Relaxed crystal structures

Ag4AlF7 (C2/m), relaxed in r2SCAN+rVV10:
{"group": "C2/m", "cell": {"a": 15.513, "b": 3.764, "c": 5.437, "beta": 97.78}, "sites": [["Ag", "4i", 0.3097, 0, 0.8473], ["Ag", "4i", 0.4053, 0, 0.4323], ["Al", "2a", 0, 0, 0], ["F", "2b", 0, 0.5, 0], ["F", "4i", 0.1011, 0, 0.8785], ["F", "4i", 0.0571, 0, 0.3067], ["F", "4i", 0.2613, 0, 0.2802]]}
